Relaxed structures: Fm-3m NdSe(100) on R-3m PtCoO2(01-12)

6 cells of NdSe(100) on 6 of PtCoO2(01-12), with [011] along [2-1-10]; the film is strained by +0.3% and −2.5% in the plane and +0.4% along its normal. The learned potential PET-MAD placed the film on the substrate, for up to three pairs of terminations. DFT then relaxed up to 6 Å on each side of the interface, with the rest of the substrate held and the rest of the film rigid, and the same atoms of each slab alone.

The interface (30 Co, 24 Nd, 60 O, 30 Pt and 24 Se atoms), relaxed in r2SCAN+rVV10:
168
Lattice="8.4461 0 0 0 12.3164 0 0 0 35.84" pbc="T T F"
O 1.41 2.413 6.646
O 4.225 2.413 6.646
O 7.04 2.413 6.646
O 1.41 8.571 6.646
O 4.225 8.571 6.646
O 7.04 8.571 6.646
Pt 1.409 0.534 7.201
Pt 4.224 0.534 7.201
Pt 7.04 0.534 7.201
Co 0.003 3.49 7.157
Co 2.818 3.49 7.157
Co 5.633 3.49 7.157
Pt 1.409 6.692 7.201
Pt 4.224 6.692 7.201
Pt 7.04 6.692 7.201
Co 0.003 9.648 7.157
Co 2.818 9.648 7.157
Co 5.633 9.648 7.157
O 1.41 4.723 7.613
O 4.226 4.723 7.613
O 7.041 4.723 7.613
O 1.41 10.881 7.613
O 4.226 10.881 7.613
O 7.041 10.881 7.613
O 0.001 3.092 8.962
O 2.816 3.092 8.962
O 5.631 3.092 8.962
O 0.001 9.25 8.962
O 2.816 9.25 8.962
O 5.631 9.25 8.962
Pt 2.814 1.155 9.505
Pt 5.63 1.155 9.505
Pt 8.445 1.155 9.505
Co 1.408 4.237 9.461
Co 4.223 4.237 9.461
Co 7.039 4.237 9.461
Pt 2.814 7.313 9.505
Pt 5.63 7.313 9.505
Pt 8.445 7.313 9.505
Co 1.408 10.396 9.461
Co 4.223 10.396 9.461
Co 7.039 10.396 9.461
O 0.001 5.376 9.999
O 2.816 5.376 9.999
O 5.631 5.376 9.999
O 0.001 11.535 9.999
O 2.816 11.535 9.999
O 5.631 11.535 9.999
O 1.409 3.728 11.289
O 4.224 3.728 11.289
O 7.039 3.728 11.289
O 1.409 9.886 11.289
O 4.224 9.886 11.289
O 7.039 9.886 11.289
Pt 1.408 1.792 11.811
Pt 4.223 1.792 11.811
Pt 7.038 1.792 11.811
Co 0 4.871 11.811
Co 2.815 4.871 11.811
Co 5.631 4.871 11.811
Pt 1.408 7.95 11.811
Pt 4.223 7.95 11.811
Pt 7.038 7.95 11.811
Co 0 11.029 11.811
Co 2.815 11.029 11.811
Co 5.631 11.029 11.811
O 4.22 6.02 12.342
O 7.042 6.019 12.342
O 1.408 12.182 12.334
O 4.22 12.181 12.318
O 7.041 12.181 12.318
O 1.408 6.019 12.354
O 0.001 4.365 13.647
O 2.814 4.365 13.647
O 5.631 4.377 13.639
O 0.005 10.523 13.623
O 2.81 10.523 13.623
O 5.631 10.535 13.615
Pt 0.007 2.429 14.148
Pt 2.809 2.429 14.148
Pt 5.631 2.435 14.112
Pt 0.014 8.565 14.107
Pt 2.801 8.565 14.107
Pt 5.631 8.58 14.081
Co 4.222 11.689 14.141
Co 7.04 11.689 14.141
Co 1.408 5.519 14.202
Co 4.227 5.527 14.19
Co 7.035 5.527 14.19
Co 1.408 11.673 14.162
O 5.631 0.525 14.61
O 5.631 6.68 14.625
O 0.007 0.511 14.681
O 2.808 0.511 14.681
O 0.008 6.67 14.686
O 2.808 6.67 14.686
O 4.218 11.165 15.936
O 7.044 11.164 15.935
O 1.408 11.141 15.978
O 1.408 5.001 16.091
O 4.247 5.013 16.05
O 7.016 5.013 16.05
Pt 4.204 9.239 16.384
Pt 7.058 9.239 16.383
Pt 1.408 2.997 16.527
Pt 4.239 3.012 16.514
Pt 7.023 3.012 16.514
Pt 1.408 9.2 16.486
Co 5.631 12.239 16.531
Co 2.833 12.267 16.539
Co 8.428 12.267 16.538
Co 2.854 6.163 16.645
Co 8.408 6.163 16.645
Co 5.631 6.206 16.668
O 1.407 1.061 17.145
O 4.236 1.065 17.148
O 7.026 1.065 17.146
O 4.237 7.362 17.123
O 7.026 7.362 17.122
O 1.408 7.257 17.301
Nd 5.634 4.619 18.695
Nd 1.41 4.888 18.714
Nd 5.632 8.393 18.79
Nd 5.633 0.827 19.032
Nd 1.411 8.717 19.193
Nd 1.413 0.768 19.379
Se 3.528 10.893 19.73
Se 7.742 10.895 19.729
Se 3.466 2.814 19.907
Se 7.803 2.812 19.906
Se 3.513 6.649 19.962
Se 7.754 6.65 19.962
Se 1.413 0.648 22.69
Se 5.636 0.65 22.669
Se 1.412 8.859 22.678
Se 5.636 8.852 22.704
Nd 3.532 10.911 22.692
Nd 7.739 10.911 22.691
Nd 3.529 2.711 22.788
Nd 7.742 2.711 22.787
Se 1.412 4.749 22.774
Se 5.636 4.751 22.764
Nd 3.526 6.793 22.809
Nd 7.745 6.793 22.809
Se 3.523 2.699 25.73
Se 7.746 2.699 25.73
Se 3.523 6.804 25.73
Se 7.746 6.804 25.73
Se 3.523 10.91 25.73
Se 7.746 10.91 25.73
Nd 1.411 0.645 25.77
Nd 5.634 0.645 25.77
Nd 1.411 4.751 25.77
Nd 5.634 4.751 25.77
Nd 1.411 8.856 25.77
Nd 5.634 8.856 25.77
Nd 3.521 2.702 28.65
Nd 7.744 2.702 28.65
Nd 3.521 6.807 28.65
Nd 7.744 6.807 28.65
Nd 3.521 10.912 28.65
Nd 7.744 10.912 28.65
Se 1.41 0.649 28.983
Se 5.633 0.649 28.983
Se 1.41 4.755 28.983
Se 5.633 4.755 28.983
Se 1.41 8.86 28.983
Se 5.633 8.86 28.983

The strained slab of Fm-3m NdSe(100) alone (24 Nd and 24 Se atoms), relaxed in r2SCAN+rVV10:
48
Lattice="8.4461 0 0 0 12.3164 0 0 0 23.04" pbc="T T F"
Se 3.527 2.723 6.857
Se 7.75 2.723 6.858
Se 3.527 6.829 6.857
Se 7.75 6.829 6.858
Se 3.527 10.934 6.857
Se 7.75 10.934 6.858
Nd 1.416 0.67 7.302
Nd 5.638 0.67 7.302
Nd 1.416 4.776 7.302
Nd 5.639 4.776 7.302
Nd 1.416 8.881 7.302
Nd 5.639 8.881 7.302
Nd 3.528 2.722 9.939
Nd 7.751 2.722 9.939
Nd 3.528 6.827 9.939
Nd 7.751 6.827 9.939
Nd 3.528 10.933 9.938
Nd 7.751 10.932 9.939
Se 1.416 0.669 10.155
Se 5.639 0.669 10.155
Se 1.416 4.775 10.155
Se 5.639 4.774 10.155
Se 1.416 8.88 10.155
Se 5.639 8.88 10.155
Se 3.529 2.721 13.02
Se 7.752 2.721 13.02
Se 3.529 6.826 13.02
Se 7.752 6.826 13.02
Se 3.529 10.932 13.02
Se 7.752 10.932 13.02
Nd 1.417 0.667 13.059
Nd 5.64 0.667 13.059
Nd 1.417 4.772 13.059
Nd 5.64 4.772 13.059
Nd 1.417 8.878 13.059
Nd 5.64 8.878 13.059
Nd 3.527 2.723 15.94
Nd 7.75 2.723 15.94
Nd 3.527 6.829 15.94
Nd 7.75 6.829 15.94
Nd 3.527 10.934 15.94
Nd 7.75 10.934 15.94
Se 1.416 0.671 16.273
Se 5.639 0.671 16.273
Se 1.416 4.777 16.273
Se 5.639 4.777 16.273
Se 1.416 8.882 16.273
Se 5.639 8.882 16.273
